Relaxed structures: Sb(0001) on La-ended La2SiO5(010) (X1 oxyorthosilicate structure)

The metal film is strained to fit the substrate, and the learned potential PET-MAD placed it. DFT then relaxed the substrate's upper half and the film's two nearest planes, with the rest of the film rigid.

The substrate's slab alone (32 La, 80 O and 16 Si atoms), relaxed in r2SCAN+rVV10:
128
Lattice="7.0313 0 0 -1.126 17.612 0 0 0 37.6364" pbc="T T F"
O 2.617 0.568 5.5
O 5.569 9.374 5.5
O 3.69 7.233 5.8
O -0.388 16.039 5.8
O 0.946 7.459 6.141
O 3.898 16.265 6.141
Si 4.414 8.622 6.276
Si 0.335 17.428 6.276
O 2.102 5.086 6.354
O 5.055 13.892 6.354
La 6.723 4.484 6.644
Si 2.289 6.706 6.583
La 2.644 13.29 6.644
Si 5.242 15.512 6.583
O 0.258 0.803 6.786
La 4.588 0.858 6.802
O 4.977 3.192 6.811
O 3.21 9.609 6.786
La 0.509 9.664 6.802
O 0.898 11.998 6.811
O 5.32 8.224 7.728
O 1.241 17.03 7.728
O 2.571 6.842 8.183
O 5.524 15.648 8.183
La 3.194 4.381 8.369
O 5.388 5.584 8.367
La 6.147 13.187 8.369
O 1.309 14.39 8.367
O 0.756 3.578 8.479
O 3.709 12.384 8.479
O 3.207 1.915 8.947
Si 5.433 7.104 8.93
O 6.16 10.721 8.947
Si 1.354 15.909 8.93
La 0.941 1.282 8.968
La 3.894 10.088 8.968
O 5.58 0.983 9.232
O 1.501 9.789 9.232
O -0.251 7.083 9.864
O 2.702 15.889 9.864
O 4.339 7.59 10.015
O 0.261 16.396 10.015
Si 4.402 1.766 10.079
Si 0.323 10.572 10.079
O 4.752 3.325 10.449
O 0.673 12.131 10.449
La -0.143 4.609 10.467
O 2.148 5.282 10.501
La 2.81 13.415 10.467
O 5.1 14.088 10.501
La 1.971 7.651 10.564
La 4.924 16.457 10.564
O 0.614 0.857 11.379
O 4.041 0.889 11.376
O -0.038 9.695 11.376
O 3.566 9.663 11.379
La 5.482 7.832 12.122
La 1.403 16.638 12.122
O 1.079 3.354 12.268
La 3.38 4.519 12.341
O 5.646 5.406 12.32
O 4.031 12.16 12.268
La -0.699 13.325 12.341
O 1.567 14.212 12.32
Si 0.895 1.774 12.667
Si 3.848 10.58 12.667
O 3.284 6.984 12.778
O -0.794 15.791 12.778
O 0.799 7.569 12.921
O 3.752 16.378 12.924
O 2.147 1.179 13.519
O 5.1 9.985 13.517
O 6.706 1.791 13.767
Si 2.031 7.004 13.839
O 2.626 10.597 13.765
Si 4.985 15.812 13.84
O 4.338 3.322 14.175
O 0.259 12.125 14.168
La 4.502 0.958 14.348
La 6.57 4.298 14.272
O 1.847 5.433 14.262
La 0.424 9.763 14.339
La 2.491 13.105 14.266
O 4.799 14.24 14.26
O 5.832 7.909 15.051
O 2.192 7.979 15.123
O 1.759 16.72 15.056
O 5.148 16.782 15.128
La 0.995 0.975 15.734
La 3.949 9.779 15.725
O 5.127 5.467 15.917
O 1.043 14.275 15.898
O 3.745 12.123 16.042
O 0.79 3.316 16.053
La 3.047 4.14 16.082
La 6.001 12.949 16.072
Si 5.511 6.99 16.337
Si 1.436 15.791 16.333
O 6.221 10.479 16.447
O 3.268 1.673 16.46
O 5.812 1.261 16.915
O 1.735 10.077 16.902
O 4.323 7.795 17.194
O 0.251 16.59 17.198
O -0.345 6.808 17.465
O 2.614 15.59 17.457
Si 4.4 1.661 17.678
Si 0.322 10.475 17.662
O 2.127 5.368 17.797
La 1.865 7.667 17.826
O 5.075 14.158 17.804
La 4.825 16.459 17.835
O 4.431 3.214 18.197
O 0.359 12.029 18.171
La -0.173 4.299 18.266
La 2.8 13.054 18.252
O 4.135 0.511 18.783
O 0.06 9.336 18.778
La 5.288 7.712 19.444
La 1.23 16.459 19.439
O 5.473 5.585 19.74
O 3.075 7.203 19.731
O 4.221 12.38 19.749
O 1.42 14.331 19.741
O -0.985 15.967 19.732
O 1.209 3.717 19.822
La 3.159 4.768 19.783
La 6.122 13.524 19.773

The strained film alone (48 Sb atoms), relaxed in r2SCAN+rVV10:
48
Lattice="7.0313 0 0 -1.126 17.612 0 0 0 37.6364" pbc="T T F"
Sb 4.845 0.54 22.722
Sb 1.193 2.732 22.741
Sb 0.91 7.131 22.742
Sb 4.287 9.338 22.737
Sb 0.625 11.543 22.736
Sb 3.997 13.745 22.733
Sb 0.336 15.949 22.728
Sb 4.57 4.937 22.75
Sb 2.446 0.566 24.269
Sb 5.826 2.746 24.281
Sb 2.17 4.952 24.289
Sb 5.547 7.161 24.291
Sb 1.888 9.358 24.279
Sb 5.259 11.564 24.28
Sb 1.599 13.771 24.277
Sb 4.97 15.973 24.274
Sb 6.949 0.731 26.74
Sb 3.293 2.933 26.74
Sb 6.668 5.134 26.74
Sb 3.011 7.336 26.74
Sb 6.386 9.537 26.74
Sb 2.73 11.739 26.74
Sb 6.105 13.94 26.74
Sb 2.448 16.142 26.74
Sb 4.606 0.731 28.25
Sb 0.949 2.933 28.25
Sb 4.324 5.134 28.25
Sb 0.668 7.336 28.25
Sb 4.043 9.537 28.25
Sb 0.386 11.739 28.25
Sb 3.761 13.94 28.25
Sb 0.105 16.142 28.25
Sb 2.262 0.731 30.521
Sb 5.637 2.933 30.521
Sb 1.98 5.134 30.521
Sb 5.355 7.336 30.521
Sb 1.699 9.537 30.521
Sb 5.074 11.739 30.521
Sb 1.417 13.94 30.521
Sb 4.792 16.142 30.521
Sb 6.949 0.731 32.032
Sb 3.293 2.933 32.032
Sb 6.668 5.134 32.032
Sb 3.011 7.336 32.032
Sb 6.386 9.537 32.032
Sb 2.73 11.739 32.032
Sb 6.105 13.94 32.032
Sb 2.448 16.142 32.032

The substrate's slab alone (32 La, 80 O and 16 Si atoms), relaxed in r2SCAN+rVV10:
128
Lattice="7.0313 0 0 -1.126 17.612 0 0 0 37.6364" pbc="T T F"
O 2.617 0.568 5.5
O 5.569 9.374 5.5
O 3.69 7.233 5.8
O -0.388 16.039 5.8
O 0.946 7.459 6.141
O 3.898 16.265 6.141
Si 4.414 8.622 6.276
Si 0.335 17.428 6.276
O 2.102 5.086 6.354
O 5.055 13.892 6.354
La 6.723 4.484 6.644
Si 2.289 6.706 6.583
La 2.644 13.29 6.644
Si 5.242 15.512 6.583
O 0.258 0.803 6.786
La 4.588 0.858 6.802
O 4.977 3.192 6.811
O 3.21 9.609 6.786
La 0.509 9.664 6.802
O 0.898 11.998 6.811
O 5.32 8.224 7.728
O 1.241 17.03 7.728
O 2.571 6.842 8.183
O 5.524 15.648 8.183
La 3.194 4.381 8.369
O 5.388 5.584 8.367
La 6.147 13.187 8.369
O 1.309 14.39 8.367
O 0.756 3.578 8.479
O 3.709 12.384 8.479
O 3.207 1.915 8.947
Si 5.433 7.104 8.93
O 6.16 10.721 8.947
Si 1.354 15.909 8.93
La 0.941 1.282 8.968
La 3.894 10.088 8.968
O 5.58 0.983 9.232
O 1.501 9.789 9.232
O -0.251 7.083 9.864
O 2.702 15.889 9.864
O 4.339 7.59 10.015
O 0.261 16.396 10.015
Si 4.402 1.766 10.079
Si 0.323 10.572 10.079
O 4.752 3.325 10.449
O 0.673 12.131 10.449
La -0.143 4.609 10.467
O 2.148 5.282 10.501
La 2.81 13.415 10.467
O 5.1 14.088 10.501
La 1.971 7.651 10.564
La 4.924 16.457 10.564
O 0.614 0.857 11.379
O 4.041 0.889 11.376
O -0.038 9.695 11.376
O 3.566 9.663 11.379
La 5.482 7.832 12.122
La 1.403 16.638 12.122
O 1.079 3.354 12.268
La 3.38 4.519 12.341
O 5.646 5.406 12.32
O 4.031 12.16 12.268
La -0.699 13.325 12.341
O 1.567 14.212 12.32
Si 0.895 1.774 12.667
Si 3.848 10.58 12.667
O 3.283 6.984 12.776
O -0.795 15.79 12.776
O 0.8 7.572 12.916
O 3.753 16.378 12.916
O 2.147 1.179 13.518
O 5.1 9.986 13.518
O 6.706 1.792 13.767
Si 2.03 7.005 13.837
O 2.627 10.598 13.767
Si 4.983 15.811 13.837
O 4.338 3.321 14.172
O 0.259 12.127 14.172
La 4.503 0.957 14.341
La 6.569 4.299 14.269
O 1.845 5.434 14.26
La 0.425 9.763 14.341
La 2.491 13.105 14.269
O 4.798 14.241 14.26
O 5.835 7.912 15.052
O 2.192 7.978 15.123
O 1.756 16.718 15.052
O 5.144 16.784 15.123
La 0.997 0.975 15.729
La 3.949 9.781 15.729
O 5.126 5.47 15.907
O 1.047 14.276 15.907
O 0.792 3.319 16.048
O 3.745 12.125 16.048
La 3.049 4.144 16.075
La 6.001 12.95 16.075
Si 5.516 6.99 16.335
Si 1.437 15.796 16.335
O 3.27 1.675 16.451
O 6.223 10.482 16.451
O 5.814 1.266 16.902
O 1.735 10.072 16.902
O 4.33 7.792 17.196
O 0.251 16.598 17.196
O -0.337 6.799 17.458
O 2.615 15.605 17.458
Si 4.403 1.666 17.666
Si 0.324 10.472 17.665
O 2.128 5.362 17.801
La 1.871 7.662 17.831
O 5.081 14.168 17.801
La 4.823 16.468 17.831
O 4.443 3.22 18.179
O 0.365 12.026 18.179
La -0.154 4.27 18.257
La 2.798 13.076 18.257
O 4.14 0.523 18.777
O 0.062 9.329 18.777
La 5.298 7.689 19.444
La 1.219 16.495 19.444
O 5.494 5.557 19.737
O 3.088 7.181 19.732
O 1.415 14.363 19.737
O -0.991 15.987 19.732
O 1.265 3.602 19.756
La 3.172 4.737 19.771
O 4.218 12.408 19.756
La 6.125 13.543 19.771

The strained film alone (48 Sb atoms), relaxed in r2SCAN+rVV10:
48
Lattice="7.0313 0 0 -1.126 17.612 0 0 0 37.6364" pbc="T T F"
Sb 3.909 0.544 21.721
Sb 0.252 2.745 21.721
Sb 3.627 4.947 21.721
Sb -0.029 7.148 21.721
Sb 3.346 9.35 21.721
Sb -0.311 11.551 21.721
Sb 3.064 13.753 21.721
Sb -0.592 15.954 21.721
Sb 1.506 0.576 23.271
Sb 4.881 2.778 23.271
Sb 1.224 4.979 23.271
Sb 4.599 7.181 23.271
Sb 0.943 9.382 23.271
Sb 4.317 11.584 23.271
Sb 0.661 13.785 23.271
Sb 4.036 15.987 23.271
Sb 6.023 0.73 25.82
Sb 2.366 2.932 25.82
Sb 5.741 5.133 25.82
Sb 2.085 7.335 25.82
Sb 5.46 9.536 25.82
Sb 1.803 11.738 25.82
Sb 5.178 13.939 25.82
Sb 1.522 16.141 25.82
Sb 3.679 0.73 27.33
Sb 0.022 2.932 27.33
Sb 3.397 5.133 27.33
Sb -0.259 7.335 27.33
Sb 3.116 9.536 27.33
Sb -0.541 11.738 27.33
Sb 2.834 13.939 27.33
Sb -0.822 16.141 27.33
Sb 1.335 0.73 29.601
Sb 4.71 2.932 29.601
Sb 1.054 5.133 29.601
Sb 4.428 7.335 29.601
Sb 0.772 9.536 29.601
Sb 4.147 11.738 29.601
Sb 0.49 13.939 29.601
Sb 3.865 16.141 29.601
Sb 6.023 0.73 31.111
Sb 2.366 2.932 31.111
Sb 5.741 5.133 31.111
Sb 2.085 7.335 31.111
Sb 5.46 9.536 31.111
Sb 1.803 11.738 31.111
Sb 5.178 13.939 31.111
Sb 1.522 16.141 31.111
